Relaxed structures: Hf2Ga5

Films of Hf2Ga5 with (100) faces were cut to different thicknesses. Each has the bulk's composition, and bare surfaces. The in-plane lattice was held at the bulk's, and all atoms relaxed.

The (100) surface of Hf2Ga5 (P4/mbm), 4.7 Å film, relaxed in PBEsol (VASP):
7
Lattice="9.3021 0 0 0 2.9095 0 0 0 16.8419" pbc="T T F"
Ga 8.888 1.455 6.492
Hf 6.551 0 6.942
Ga 1.674 1.455 7.802
Ga 4.651 1.455 8.421
Ga 7.628 1.455 9.04
Hf 2.751 0 9.899
Ga 0.414 1.455 10.35

The (100) surface of Hf2Ga5 (P4/mbm), 9.3 Å film, relaxed in PBEsol (VASP):
14
Lattice="9.3021 0 0 0 2.9095 0 0 0 21.4928" pbc="T T F"
Ga 8.911 1.455 6.6
Hf 6.57 0 6.873
Ga 1.646 1.455 7.943
Ga 4.482 1.455 8.018
Ga 7.419 1.455 9.077
Hf 2.962 0 9.968
Ga 0.567 1.455 10.58
Ga 5.218 1.455 10.913
Hf 7.613 0 11.525
Ga 2.768 1.455 12.416
Ga 6.297 1.455 13.549
Ga 9.133 1.455 13.475
Hf 1.919 0 14.62
Ga 4.26 1.455 14.893

The (100) surface of Hf2Ga5 (P4/mbm), 14.0 Å film, relaxed in PBEsol (VASP):
21
Lattice="9.3021 0 0 0 2.9095 0 0 0 26.1438" pbc="T T F"
Ga 8.852 1.455 6.627
Hf 6.493 0 6.841
Ga 1.645 1.455 7.9
Ga 4.426 1.455 8.018
Ga 7.361 1.455 9.032
Hf 2.943 0 9.984
Ga 0.511 1.455 10.41
Ga 5.171 1.455 10.981
Hf 7.549 0 11.443
Ga 2.743 1.455 12.458
Ga 0 1.455 13.072
Ga 6.559 1.455 13.686
Hf 1.753 0 14.701
Ga 4.131 1.455 15.162
Ga 8.791 1.455 15.733
Hf 6.359 0 16.16
Ga 1.941 1.455 17.111
Ga 4.876 1.455 18.125
Ga 7.657 1.455 18.243
Hf 2.809 0 19.302
Ga 0.45 1.455 19.517
